Relaxed crystal structures

MnSc2S4 (Fd-3m), relaxed in r2SCAN:
{"group": "Fd-3m", "origin": 2, "cell": {"a": 10.605}, "sites": [["Mn", "8a", 0.125, 0.125, 0.125], ["Sc", "16d", 0.5, 0.5, 0.5], ["S", "32e", 0.2566, 0.2566, 0.2566]]}

MnRh2S4 (Fd-3m), relaxed in r2SCAN:
{"group": "Fd-3m", "origin": 2, "cell": {"a": 10.012}, "sites": [["Mn", "8a", 0.125, 0.125, 0.125], ["Rh", "16d", 0.5, 0.5, 0.5], ["S", "32e", 0.2631, 0.2631, 0.2631]]}

MnIr2S4 (Fd-3m), relaxed in r2SCAN:
{"group": "Fd-3m", "origin": 2, "cell": {"a": 10.064}, "sites": [["Mn", "8a", 0.125, 0.125, 0.125], ["Ir", "16d", 0.5, 0.5, 0.5], ["S", "32e", 0.2645, 0.2645, 0.2645]]}

MnPd3S4 (P-43n), relaxed in r2SCAN:
{"group": "P-43n", "cell": {"a": 6.554}, "sites": [["Mn", "2a", 0, 0, 0], ["Pd", "6c", 0.25, 0.5, 0], ["S", "8e", 0.2121, 0.2121, 0.2121]]}

MnRh2Se4 (Fd-3m), relaxed in r2SCAN:
{"group": "Fd-3m", "origin": 2, "cell": {"a": 10.516}, "sites": [["Mn", "8a", 0.125, 0.125, 0.125], ["Rh", "16d", 0.5, 0.5, 0.5], ["Se", "32e", 0.2632, 0.2632, 0.2632]]}

Co2MnSe4 (Fd-3m), relaxed in r2SCAN:
{"group": "Fd-3m", "origin": 2, "cell": {"a": 10.179}, "sites": [["Mn", "8a", 0.125, 0.125, 0.125], ["Co", "16d", 0.5, 0.5, 0.5], ["Se", "32e", 0.2651, 0.2651, 0.2651]]}

Mn2Rh4Se3S5 (R3m), relaxed in r2SCAN:
{"group": "R3m", "cell": {"a": 7.199, "c": 17.747}, "sites": [["Mn", "3a", 0, 0, 0.133], ["Mn", "3a", 0, 0, 0.8695], ["Rh", "3a", 0, 0, 0.4997], ["Rh", "9b", 0.5024, 0.4976, -0.005], ["S", "3a", 0, 0, 0.2645], ["S", "3a", 0, 0, 0.7299], ["Se", "9b", 0.1814, 0.8186, 0.0769], ["S", "9b", 0.8162, 0.1838, 0.9172]]}

CoMnRhS4 (Imma), relaxed in r2SCAN:
{"group": "Imma", "cell": {"a": 7.031, "b": 6.869, "c": 9.841}, "sites": [["Mn", "4e", 0, 0.25, 0.3781], ["Co", "4a", 0, 0, 0], ["Rh", "4d", 0.25, 0.25, 0.75], ["S", "8h", 0, 0.9784, 0.2309], ["S", "8i", 0.2153, 0.25, 0.99]]}

Mn2Rh4Se3S5 (Cm), relaxed in r2SCAN:
{"group": "Cm", "cell": {"a": 12.522, "b": 7.195, "c": 7.225, "beta": 125.45}, "sites": [["Mn", "2a", 0.387, 0, 0.387], ["Mn", "2a", 0.1232, 0, 0.6499], ["Rh", "4b", -0.0103, 0.2519, -0.0076], ["Rh", "2a", 0.7425, 0, 0.5026], ["Rh", "2a", 0.74, 0, -0.0101], ["Se", "4b", 0.2322, 0.2713, 0.2365], ["Se", "2a", 0.9813, 0, 0.2165], ["S", "2a", 0.5096, 0, 0.2304], ["S", "2a", 0.5063, 0, 0.7868], ["S", "4b", 0.755, 0.2243, 0.7614], ["S", "2a", 0.9754, 0, 0.7644]]}

Mn2Rh4Se3S5 (Pm), relaxed in r2SCAN:
{"group": "Pm", "cell": {"a": 6.338, "b": 3.597, "c": 11.152, "beta": 92.32}, "sites": [["Mn", "1a", 0, 0, 0], ["Mn", "1b", 0.476, 0.5, 0.5032], ["Rh", "1a", 0.9927, 0, 0.2539], ["Rh", "1a", 0.0126, 0, 0.7442], ["Rh", "1b", 0.5044, 0.5, 0.7534], ["Rh", "1b", 0.4942, 0.5, 0.2485], ["S", "1a", 0.3306, 0, 0.3628], ["S", "1a", 0.6635, 0, 0.6358], ["S", "1b", 0.8468, 0.5, 0.8558], ["S", "1b", 0.1556, 0.5, 0.138], ["Se", "1a", 0.3468, 0, 0.8691], ["Se", "1a", 0.6548, 0, 0.1338], ["Se", "1b", 0.8332, 0.5, 0.3688], ["S", "1b", 0.1739, 0.5, 0.6442]]}
